Relaxed structures from a DFT study of interstitial H near the interface of monoclinic HfO2(001) on amorphous SiO2

They can include metastable forms and reference structures, such as a clean host or a free molecule. Learned potentials proposed many of the starting structures, and made any amorphous part.

A periodic cell (HHf50O178Si39, charge -1), relaxed in r2SCAN:
268
Lattice="11.4649 0 0 0.1224 11.5557 0 0 0 26.6217" pbc="T T T"
O 0.509 4.104 0.035
O 10.462 1.869 0.081
O 2.859 8.655 0.081
O 7.914 8.888 0.113
O 3.419 11.33 0.07
O 1.141 6.747 0.182
O 6.102 4.173 0.267
O 2.738 2.308 0.482
O 0.567 9.335 0.485
O 7.426 0.291 0.605
O 9.648 5.309 0.562
Hf 5.65 11.443 0.688
O 5.434 7.026 0.764
Hf 3.52 6.8 0.96
Hf 9.973 9.054 0.965
Hf 0.748 2.265 1.208
Hf 7.71 4.535 1.205
Hf 9.095 0.832 1.389
Hf 4.694 3.211 1.364
Hf 2.389 10.123 1.539
Hf 0.122 5.61 1.582
O 1.168 0.344 1.75
O 3.583 4.911 1.726
Hf 6.805 8.018 1.673
O 8.286 2.739 1.776
O 5.833 9.756 1.865
O 10.622 7.392 1.979
O 5.457 1.477 2.336
O 7.737 6.197 2.445
O 10.11 10.73 2.372
O 0.903 3.802 2.528
O 3.284 8.392 2.555
O 10.792 1.786 2.719
O 8.601 8.709 2.689
O 6.274 4.061 2.794
O 1.689 6.312 2.789
O 3.847 11.005 2.751
O 3.536 2.886 3.216
O 10.339 5.164 3.239
O 8.132 0.612 3.268
O 1.233 9.772 3.25
O 5.892 7.626 3.495
Hf 0.204 0.046 3.638
Hf 7.137 2.349 3.677
Hf 2.612 4.652 3.688
Hf 9.484 7.015 3.692
Hf 4.83 9.394 3.738
Hf 3.969 1.089 4.02
Hf 1.773 7.969 4.121
Hf 8.657 10.343 4.077
Hf 10.849 3.394 4.153
Hf 6.311 5.722 4.167
O 1.93 0.83 4.379
O 4.314 5.432 4.444
O 6.645 10.091 4.423
O 8.845 3.087 4.489
O 11.225 7.598 4.532
O 5.865 1.361 5.013
O 10.542 10.592 5.013
O 1.308 3.677 5.084
O 8.221 5.972 5.104
O 3.652 8.286 5.144
O 11.146 1.511 5.308
O 8.933 8.435 5.302
O 4.37 10.769 5.327
O 6.597 3.827 5.367
O 2.06 6.121 5.389
O 3.597 2.081 5.889
O 1.365 9.019 5.892
O 8.28 11.333 5.912
O 10.497 4.424 5.953
O 5.949 6.613 6.038
Hf 1.589 1.784 6.267
Hf 10.836 8.68 6.296
Hf 6.276 11.004 6.286
Hf 8.472 4.112 6.353
Hf 3.923 6.391 6.37
Hf 9.899 0.471 6.703
Hf 5.32 2.79 6.717
Hf 3.111 9.682 6.736
Hf 0.776 5.112 6.781
Hf 7.697 7.393 6.767
O 2.153 11.488 7.001
O 8.981 2.298 7.116
O 4.361 4.563 7.111
O 6.696 9.159 7.057
O 11.338 6.922 7.205
O 6.223 1.086 7.639
O 10.892 10.326 7.598
O 1.662 3.395 7.688
O 8.592 5.704 7.771
O 4.014 7.987 7.751
O 0.111 1.348 7.904
O 9.335 8.264 7.891
O 4.785 10.559 7.916
O 7.022 3.682 7.985
O 2.453 5.95 8.014
O 8.854 0.162 8.511
O 4.291 2.467 8.537
O 2.015 9.337 8.484
O 11.166 4.764 8.606
O 6.685 7.088 8.665
Hf 1.117 11.166 8.833
Hf 7.921 1.933 8.901
Hf 5.667 8.848 8.939
Hf 3.332 4.254 8.976
Hf 10.242 6.606 9.018
Hf 4.721 0.626 9.289
Hf 0.185 2.959 9.347
Hf 9.395 9.847 9.307
Hf 7.111 5.283 9.482
Hf 2.508 7.579 9.462
O 2.727 0.275 9.656
O 7.394 9.595 9.686
O 5.106 4.931 9.829
O 9.658 2.468 9.89
O 0.565 7.107 9.912
O 11.275 10.242 10.146
O 6.618 0.884 10.231
O 2.034 3.239 10.286
O 9.011 5.461 10.448
O 4.467 7.764 10.384
O 9.769 8.086 10.424
O 0.507 1.095 10.453
O 7.353 3.343 10.526
O 5.147 10.258 10.512
O 2.85 5.647 10.62
O 4.337 1.63 11.071
O 2.15 8.842 11.085
O 9.003 10.909 11.152
O 11.264 3.896 11.266
Hf 2.316 1.234 11.539
O 6.721 6.093 11.508
Hf 9.225 3.723 11.582
Hf 4.717 5.945 11.626
Hf 11.538 8.352 11.626
Hf 7.095 10.43 11.61
Hf 10.633 0.187 11.679
Hf 6.147 2.221 11.78
Hf 3.861 9.475 11.911
Hf 1.522 4.639 12.06
O 3.024 11.154 12.346
O 7.536 8.724 12.38
O 5.034 3.882 12.469
O 1.365 6.824 12.572
Hf 8.475 7.001 12.614
O 9.602 1.698 12.708
O 11.335 10.131 12.652
O 2.576 2.904 12.807
O 7.215 0.698 12.855
O 10.293 7.561 12.904
O 0.688 0.728 13.044
O 3.946 7.707 12.995
O 7.617 3.129 13.051
O 5.48 10.516 13.076
O 9.581 4.88 13.225
O 3.283 5.388 13.234
Si 4.012 3.137 13.521
O 4.805 1.628 13.599
Si 8.248 1.741 13.62
Si 2.652 6.857 13.571
O 0.661 4.576 13.833
O 1.622 9.539 14.135
Si 0.678 10.972 14.083
Si 5.018 0.064 14.214
Si 10.641 4.338 14.38
O 8.061 6.81 14.525
H 10.398 2.908 14.572
O 10.67 10.807 14.88
O 3.915 3.56 15.037
O 3.886 11.063 15.008
O 2.29 7.239 15.105
O 8.183 1.672 15.244
O 1.326 0.134 15.437
O 6.114 0.227 15.384
Si 1.606 8.659 15.509
O 8.943 8.988 15.781
O 10.463 4.933 15.868
Si 8.272 7.514 15.943
O 11.536 8.555 15.997
Si 10.368 9.702 16.009
Si 2.745 11.063 16.135
Si 6.882 1.366 16.211
O 5.987 2.715 16.438
Si 4.599 3.571 16.483
O 6.813 7.668 16.602
O 2.473 9.51 16.59
O 4.796 5.131 16.835
O 9.118 6.711 17.087
Si 10.314 5.654 17.281
O 3.154 0.32 17.423
O 3.502 2.948 17.484
O 10.376 10.424 17.454
O 7.227 0.76 17.672
O 0.232 6.397 17.684
O 4.581 7.679 17.773
O 6.338 9.882 17.839
Si 6.092 8.293 17.877
Si 4.269 6.099 18.023
Si 3.004 1.658 18.302
O 2.71 5.875 18.31
O 10.03 4.625 18.533
Si 7.085 11.052 18.676
O 1.464 1.809 18.757
Si 1.277 6.283 18.903
Si 10.142 10.601 19.024
O 5.138 5.628 19.306
O 6.668 7.782 19.322
O 8.535 10.649 19.297
O 10.768 0.391 19.515
O 3.982 1.575 19.573
O 1.405 7.69 19.665
O 10.827 9.377 19.848
Si 0.416 1.473 19.946
O 0.724 5.163 19.938
O 6.042 11.346 19.879
Si 10.777 4.363 19.965
Si 6.225 6.469 20.147
O 11.062 2.813 20.272
O 7.51 5.552 20.441
Si 0.782 8.915 20.48
O 1.892 10.108 20.459
Si 4.864 0.749 20.629
O 1.271 0.97 21.247
O 9.878 4.871 21.214
O 5.832 1.77 21.417
O 5.494 6.843 21.556
Si 2.282 11.204 21.602
O 3.886 11.517 21.562
Si 8.365 5.038 21.71
O 5.2 4.221 21.983
O 0.546 8.5 22.035
O 7.723 3.61 22.209
Si 6.213 3.011 22.352
Si 5.014 5.708 22.603
O 8.286 6.185 22.872
O 1.791 10.57 23.035
O 3.511 5.859 23.104
Si 0.763 9.336 23.4
O 5.984 2.446 23.86
O 5.948 5.792 23.926
O 10.803 9.857 23.936
Si 7.318 6.591 24.119
O 10.075 0.726 24.309
O 1.635 4.767 24.34
O 7.026 8.156 24.324
O 11.231 2.993 24.393
O 8.275 10.378 24.459
O 3.472 1.42 24.562
Si 3.163 5.2 24.555
O 1.318 8.383 24.58
O 10.605 5.482 24.759
Si 9.792 10.776 24.779
Si 4.741 2.428 24.871
O 4.058 3.882 24.888
Si 0.278 4.381 25.053
Si 11.058 1.622 25.185
Si 7.242 9.443 25.303
O 8.052 6.032 25.468
O 1.081 1.05 25.641
O 3.433 6.224 25.716
O 5.922 10.256 25.699
Si 9.641 6.224 25.818
Si 2.711 1.09 25.959
O 10.09 7.74 25.988
Si 1.361 8.23 26.183
O 5.167 1.844 26.341
O 9.951 10.789 26.395

A periodic cell (HHf50O178Si39, charge -1), relaxed in r2SCAN:
268
Lattice="11.4649 0 0 0.1224 11.5557 0 0 0 26.6217" pbc="T T T"
O 10.486 1.846 0.104
O 0.522 4.093 0.052
O 2.863 8.654 0.085
O 7.923 8.843 0.107
O 3.442 11.332 0.079
O 1.152 6.739 0.19
O 6.153 4.178 0.298
O 2.764 2.309 0.503
O 9.634 5.31 0.521
O 0.572 9.323 0.513
O 7.441 0.261 0.624
Hf 5.664 11.418 0.711
O 5.436 7.026 0.761
Hf 3.525 6.793 0.964
Hf 9.98 9.031 0.984
Hf 0.77 2.247 1.231
Hf 7.755 4.502 1.25
Hf 9.111 0.801 1.411
Hf 4.729 3.208 1.396
Hf 0.123 5.596 1.589
Hf 2.401 10.114 1.551
O 3.606 4.905 1.737
Hf 6.812 7.991 1.686
O 1.184 0.329 1.765
O 8.307 2.7 1.805
O 5.854 9.736 1.884
O 10.616 7.364 1.989
O 5.471 1.457 2.359
O 10.123 10.701 2.393
O 0.908 3.788 2.544
O 7.743 6.176 2.465
O 3.29 8.372 2.555
O 10.808 1.76 2.74
O 8.606 8.683 2.718
O 6.291 4.03 2.822
O 1.688 6.294 2.79
O 3.864 10.988 2.759
O 3.55 2.874 3.233
O 10.327 5.133 3.233
O 8.14 0.576 3.287
O 1.251 9.759 3.268
O 5.889 7.597 3.502
Hf 0.212 0.023 3.662
Hf 7.14 2.311 3.706
Hf 2.614 4.637 3.7
Hf 9.487 6.989 3.72
Hf 4.835 9.369 3.752
Hf 3.971 1.071 4.04
Hf 1.775 7.948 4.13
Hf 8.664 10.316 4.106
Hf 10.854 3.369 4.172
Hf 6.318 5.7 4.191
O 1.935 0.812 4.395
O 6.65 10.056 4.447
O 8.851 3.054 4.505
O 4.32 5.406 4.462
O 11.225 7.586 4.54
O 5.866 1.334 5.035
O 10.549 10.573 5.039
O 1.315 3.655 5.097
O 8.228 5.944 5.121
O 3.646 8.273 5.143
O 11.15 1.488 5.336
O 4.371 10.752 5.337
O 6.601 3.799 5.389
O 2.057 6.095 5.383
O 8.947 8.408 5.364
O 3.595 2.053 5.913
O 1.36 8.984 5.91
O 8.278 11.313 5.928
O 10.498 4.38 5.97
O 5.956 6.596 6.058
Hf 1.588 1.763 6.3
Hf 10.848 8.632 6.342
Hf 6.275 10.98 6.304
Hf 8.476 4.07 6.369
Hf 3.917 6.353 6.384
Hf 9.905 0.433 6.72
Hf 5.309 2.78 6.745
Hf 3.103 9.679 6.738
Hf 0.788 5.075 6.801
Hf 7.693 7.364 6.805
O 2.133 11.474 7.025
O 8.97 2.248 7.133
O 4.362 4.54 7.13
O 6.708 9.141 7.078
O 11.291 6.856 7.194
O 10.88 10.287 7.637
O 6.214 1.056 7.665
O 1.636 3.353 7.715
O 4.005 7.974 7.737
O 8.576 5.661 7.784
O 4.777 10.54 7.927
O 0.088 1.295 7.951
O 7.02 3.635 8
O 2.433 5.932 7.99
O 9.349 8.213 8.02
O 8.829 0.093 8.524
O 2.005 9.354 8.478
O 4.301 2.452 8.577
O 11.162 4.734 8.634
O 6.7 7.077 8.69
Hf 7.897 1.886 8.912
Hf 1.087 11.133 8.879
Hf 5.657 8.825 8.951
Hf 3.328 4.223 9.058
Hf 10.226 6.533 9.064
Hf 4.715 0.605 9.307
Hf 0.153 2.907 9.38
Hf 2.513 7.587 9.405
Hf 9.378 9.839 9.354
Hf 7.102 5.233 9.478
O 2.716 0.264 9.661
O 7.393 9.555 9.714
O 5.105 5.001 9.754
O 0.483 7.222 9.838
O 9.633 2.427 9.877
O 11.257 10.123 10.199
O 6.615 0.837 10.262
O 2.001 3.123 10.289
O 4.413 7.827 10.36
O 7.324 3.295 10.539
O 9.017 5.388 10.452
O 2.672 5.834 10.531
O 5.158 10.271 10.518
O 0.461 0.972 10.553
O 9.654 7.919 10.735
O 4.338 1.604 11.114
O 2.093 8.841 11.102
O 8.973 10.931 11.153
O 11.289 3.831 11.291
Hf 2.321 1.179 11.544
O 6.742 6.009 11.505
Hf 9.261 3.616 11.584
Hf 4.598 5.734 11.604
Hf 7.056 10.443 11.601
Hf 0.124 8.244 11.677
Hf 6.158 2.189 11.822
Hf 10.763 11.508 11.832
Hf 1.762 4.59 11.888
Hf 3.863 9.411 11.874
Hf 8.368 6.985 12.311
O 7.486 8.706 12.339
O 3.039 11.104 12.352
O 1.409 6.884 12.616
O 5.102 3.786 12.669
O 11.021 9.809 12.723
O 9.675 1.587 12.836
O 7.214 0.635 12.899
O 2.545 2.805 12.892
O 7.668 3.034 13.048
O 3.966 7.719 13.035
O 5.473 10.432 13.104
O 0.711 0.631 13.155
O 9.421 4.82 13.177
O 10.481 7.016 13.156
O 3.22 5.38 13.301
Si 4.003 2.989 13.577
Si 2.687 6.892 13.598
O 4.77 1.494 13.678
Si 8.274 1.66 13.652
O 0.548 4.729 13.761
Si 10.573 5.596 13.964
O 8.111 6.878 14.342
O 1.601 9.789 14.293
Si 5.16 11.503 14.267
Si 0.847 11.26 14.462
H 0.824 4.256 14.554
O 3.799 3.437 15.086
O 2.262 7.359 15.109
O 3.957 10.902 15.136
O 10.804 11.023 15.071
O 8.196 1.638 15.284
O 6.155 0.153 15.415
O 8.93 9.12 15.523
O 10.523 5.389 15.581
Si 1.575 8.759 15.555
O 1.557 0.393 15.703
Si 8.223 7.654 15.724
O 11.477 8.607 15.935
Si 10.328 9.766 15.984
Si 6.88 1.329 16.229
Si 2.899 11.065 16.324
O 5.965 2.675 16.415
O 6.765 7.834 16.384
Si 4.578 3.53 16.48
O 2.375 9.566 16.733
O 4.763 5.113 16.754
O 9.039 6.902 16.952
Si 10.275 5.887 17.106
O 10.204 10.311 17.49
O 3.414 0.281 17.587
O 3.523 2.947 17.551
O 0.15 6.619 17.64
O 4.574 7.675 17.634
O 7.2 0.757 17.715
Si 6.085 8.287 17.758
Si 4.203 6.113 17.903
O 6.314 9.873 17.874
O 2.62 5.963 18.112
O 10.03 4.705 18.234
Si 3.074 1.653 18.385
O 1.492 1.677 18.695
Si 7.028 11.054 18.721
Si 1.229 6.368 18.808
Si 10.061 10.559 19.062
O 4.98 5.627 19.236
O 6.662 7.657 19.154
O 8.465 10.653 19.384
O 10.733 0.351 19.459
O 3.965 1.7 19.714
Si 10.721 4.381 19.701
O 0.673 5.17 19.744
O 1.405 7.705 19.679
Si 0.377 1.452 19.852
O 10.777 9.35 19.882
O 5.945 11.357 19.885
O 11.012 2.825 19.979
Si 6.143 6.405 20.036
O 7.388 5.431 20.315
Si 0.752 8.918 20.499
O 1.827 10.143 20.461
Si 4.827 0.77 20.703
O 9.802 4.862 20.947
O 1.183 1.011 21.211
O 5.852 1.711 21.511
O 5.461 6.811 21.46
Si 8.328 5.016 21.563
Si 2.199 11.249 21.604
O 3.808 11.544 21.589
O 5.218 4.191 21.979
O 0.546 8.493 22.052
O 7.75 3.598 22.162
Si 6.246 3.001 22.38
Si 5.026 5.698 22.558
O 8.285 6.208 22.683
O 1.704 10.62 23.034
O 3.535 5.836 23.099
Si 0.73 9.344 23.417
O 5.997 5.834 23.844
O 6.054 2.478 23.907
O 10.753 9.824 23.938
Si 7.383 6.62 23.991
O 10.11 0.71 24.327
O 7.09 8.18 24.253
O 11.228 2.991 24.414
O 1.699 4.684 24.356
O 8.259 10.419 24.495
O 3.522 1.446 24.585
Si 3.208 5.19 24.563
O 1.318 8.413 24.594
O 10.7 5.509 24.751
Si 9.787 10.774 24.803
Si 4.799 2.442 24.909
O 4.14 3.906 24.92
Si 0.322 4.366 25.067
Si 11.081 1.616 25.207
O 8.138 6.037 25.301
Si 7.251 9.426 25.304
O 1.116 1.061 25.647
O 3.438 6.241 25.706
O 5.923 10.215 25.722
Si 9.68 6.229 25.776
Si 2.746 1.101 25.974
O 10.128 7.742 25.991
Si 1.362 8.227 26.197
O 5.208 1.846 26.375
O 9.961 10.773 26.416

A periodic cell (HHf50O178Si39, net moment 1 μB), relaxed in r2SCAN:
268
Lattice="11.4649 0 0 0.1224 11.5557 0 0 0 26.6217" pbc="T T T"
O 0.519 4.092 0.031
O 10.469 1.854 0.079
O 2.866 8.65 0.073
O 7.923 8.875 0.111
O 3.425 11.321 0.074
O 1.157 6.738 0.185
O 6.105 4.167 0.273
O 2.748 2.297 0.491
O 0.573 9.321 0.488
O 7.431 0.275 0.61
O 9.649 5.296 0.556
O 5.449 7.017 0.748
Hf 5.655 11.426 0.682
Hf 3.536 6.792 0.933
Hf 9.98 9.038 0.96
Hf 0.756 2.251 1.203
Hf 7.718 4.519 1.202
Hf 9.102 0.814 1.384
Hf 4.696 3.203 1.368
Hf 2.391 10.111 1.532
Hf 0.126 5.597 1.573
O 3.584 4.909 1.728
Hf 6.813 8.006 1.666
O 1.17 0.328 1.755
O 8.286 2.719 1.778
O 5.837 9.741 1.869
O 10.624 7.375 1.981
O 5.46 1.466 2.349
O 7.74 6.182 2.444
O 10.115 10.714 2.379
O 0.904 3.787 2.527
O 3.283 8.375 2.55
O 10.796 1.77 2.723
O 8.605 8.693 2.697
O 6.278 4.048 2.796
O 1.674 6.297 2.803
O 3.848 10.991 2.753
O 3.535 2.875 3.22
O 10.339 5.147 3.24
O 8.135 0.592 3.271
O 1.239 9.758 3.258
O 5.889 7.606 3.489
Hf 0.205 0.027 3.636
Hf 7.135 2.326 3.667
Hf 2.61 4.641 3.682
Hf 9.488 6.996 3.688
Hf 4.829 9.374 3.73
Hf 3.968 1.074 4.014
Hf 10.85 3.375 4.143
Hf 1.77 7.954 4.113
Hf 8.659 10.326 4.074
Hf 6.313 5.708 4.156
O 1.929 0.816 4.385
O 6.646 10.069 4.429
O 8.845 3.071 4.486
O 4.314 5.416 4.45
O 11.222 7.592 4.534
O 5.864 1.341 5.019
O 10.543 10.572 5.026
O 1.305 3.659 5.088
O 8.22 5.951 5.103
O 3.647 8.27 5.142
O 11.144 1.491 5.321
O 8.933 8.414 5.325
O 4.366 10.751 5.327
O 6.593 3.807 5.367
O 2.057 6.1 5.396
O 3.594 2.064 5.894
O 1.363 8.992 5.907
O 8.279 11.315 5.917
O 10.495 4.394 5.958
O 5.951 6.603 6.038
Hf 1.588 1.765 6.266
Hf 8.472 4.086 6.336
Hf 10.838 8.656 6.303
Hf 6.276 10.989 6.276
Hf 3.925 6.375 6.357
Hf 9.899 0.445 6.698
Hf 5.317 2.774 6.704
Hf 3.107 9.675 6.724
Hf 0.772 5.085 6.772
Hf 7.697 7.373 6.759
O 2.134 11.469 7.011
O 8.964 2.265 7.111
O 4.362 4.551 7.119
O 6.7 9.143 7.065
O 11.307 6.879 7.189
O 6.218 1.074 7.643
O 10.888 10.304 7.623
O 1.659 3.375 7.7
O 4.01 7.974 7.749
O 8.58 5.681 7.766
O 0.103 1.326 7.934
O 9.34 8.237 7.94
O 4.783 10.549 7.913
O 7.016 3.663 7.984
O 2.451 5.937 8.017
O 8.847 0.129 8.517
O 4.29 2.459 8.536
O 2.028 9.333 8.498
O 11.163 4.735 8.621
O 6.674 7.066 8.668
Hf 1.103 11.147 8.847
Hf 7.918 1.909 8.891
Hf 5.67 8.835 8.923
Hf 3.323 4.234 8.967
Hf 10.226 6.563 9.011
Hf 4.722 0.622 9.27
Hf 9.391 9.833 9.321
Hf 0.176 2.922 9.358
Hf 7.093 5.247 9.442
Hf 2.52 7.566 9.422
O 2.718 0.291 9.641
O 7.394 9.574 9.694
O 5.092 4.92 9.847
O 0.554 7.121 9.842
O 9.639 2.509 9.862
O 6.609 0.872 10.24
O 11.288 10.155 10.172
O 2.031 3.206 10.298
O 8.972 5.432 10.431
O 4.454 7.759 10.381
O 0.471 1.025 10.527
O 7.335 3.334 10.524
O 9.714 7.992 10.54
O 5.147 10.258 10.499
O 2.828 5.631 10.63
O 4.339 1.632 11.067
O 2.133 8.829 11.089
O 8.98 10.947 11.115
O 11.266 3.872 11.282
Hf 2.329 1.227 11.511
O 6.702 6.118 11.524
Hf 9.227 3.706 11.56
Hf 4.69 5.942 11.63
Hf 0.119 8.318 11.57
Hf 7.076 10.476 11.582
Hf 10.635 0.012 11.797
Hf 6.143 2.233 11.782
Hf 3.864 9.477 11.887
Hf 1.533 4.603 12.062
O 3.012 11.146 12.324
O 7.565 8.774 12.369
O 5.023 3.881 12.498
Hf 8.4 7.023 12.474
O 1.332 6.821 12.566
O 9.618 1.608 12.711
O 11.016 9.857 12.673
O 2.569 2.88 12.822
O 7.195 0.716 12.856
O 7.692 3.136 13.032
O 3.919 7.721 12.979
O 9.613 5.061 13.117
O 10.349 7.536 13.067
O 5.461 10.51 13.076
O 0.681 0.649 13.152
O 3.257 5.409 13.251
Si 4.007 3.109 13.54
O 4.809 1.616 13.605
Si 8.272 1.726 13.616
Si 2.624 6.881 13.564
O 0.65 4.591 13.83
Si 5.035 0.059 14.226
Si 10.599 4.436 14.312
O 1.57 9.802 14.266
H 10.253 3.017 14.401
O 8.014 6.856 14.402
Si 0.797 11.265 14.461
O 3.884 3.538 15.049
O 10.748 10.989 15.032
O 3.892 11.105 15.048
O 2.252 7.383 15.057
O 8.191 1.666 15.238
O 6.141 0.211 15.382
Si 1.601 8.786 15.546
O 8.972 9.042 15.567
O 1.466 0.376 15.736
O 10.41 4.945 15.821
Si 8.275 7.581 15.807
O 11.54 8.658 16.046
Si 10.337 9.76 16.021
Si 6.891 1.366 16.213
Si 2.887 11.124 16.298
O 5.992 2.717 16.405
Si 4.608 3.578 16.48
O 6.842 7.756 16.514
O 2.495 9.578 16.659
O 4.801 5.147 16.794
O 9.152 6.814 16.957
Si 10.302 5.718 17.218
O 3.535 2.964 17.51
O 10.179 10.378 17.492
O 3.393 0.321 17.572
O 0.248 6.418 17.593
O 7.222 0.776 17.681
O 4.63 7.689 17.733
Si 6.144 8.294 17.846
O 6.38 9.884 17.866
Si 4.284 6.117 17.989
O 2.716 5.938 18.258
Si 3.08 1.696 18.382
O 9.993 4.72 18.485
O 1.509 1.747 18.729
Si 7.057 11.088 18.711
Si 1.27 6.327 18.838
Si 10.075 10.623 19.071
O 5.137 5.616 19.269
O 6.727 7.72 19.262
O 8.485 10.729 19.408
O 10.764 0.407 19.456
O 1.357 7.737 19.602
O 3.989 1.732 19.701
O 5.952 11.384 19.849
Si 0.415 1.481 19.9
Si 10.77 4.402 19.896
O 0.716 5.201 19.863
O 10.781 9.409 19.884
O 11.071 2.844 20.141
Si 6.243 6.432 20.111
O 7.509 5.496 20.421
Si 0.754 8.934 20.473
O 1.858 10.132 20.452
Si 4.846 0.789 20.685
O 1.226 0.992 21.235
O 9.892 4.867 21.176
O 5.879 1.716 21.502
O 5.508 6.817 21.516
Si 2.24 11.227 21.601
O 3.843 11.544 21.572
Si 8.384 5.021 21.694
O 5.239 4.192 21.979
O 0.553 8.489 22.025
O 7.765 3.595 22.225
Si 6.257 2.998 22.387
Si 5.035 5.688 22.576
O 8.3 6.184 22.841
O 1.749 10.587 23.03
O 3.53 5.825 23.078
Si 0.75 9.327 23.394
O 6.027 2.47 23.909
O 5.962 5.795 23.902
O 10.782 9.824 23.933
Si 7.336 6.587 24.094
O 10.096 0.708 24.306
O 1.649 4.757 24.334
O 7.048 8.152 24.311
O 11.242 2.981 24.39
Si 3.179 5.191 24.538
O 8.269 10.389 24.469
O 3.498 1.417 24.569
O 1.319 8.383 24.575
O 10.622 5.473 24.755
Si 9.793 10.765 24.778
Si 4.762 2.43 24.889
O 4.068 3.879 24.905
Si 0.293 4.37 25.047
Si 11.07 1.611 25.182
Si 7.248 9.432 25.299
O 8.066 6.021 25.443
O 1.096 1.049 25.648
O 3.443 6.231 25.689
O 5.922 10.234 25.706
Si 9.649 6.21 25.808
Si 2.726 1.085 25.96
O 10.102 7.724 25.992
Si 1.367 8.22 26.176
O 5.175 1.835 26.36
O 9.957 10.777 26.397
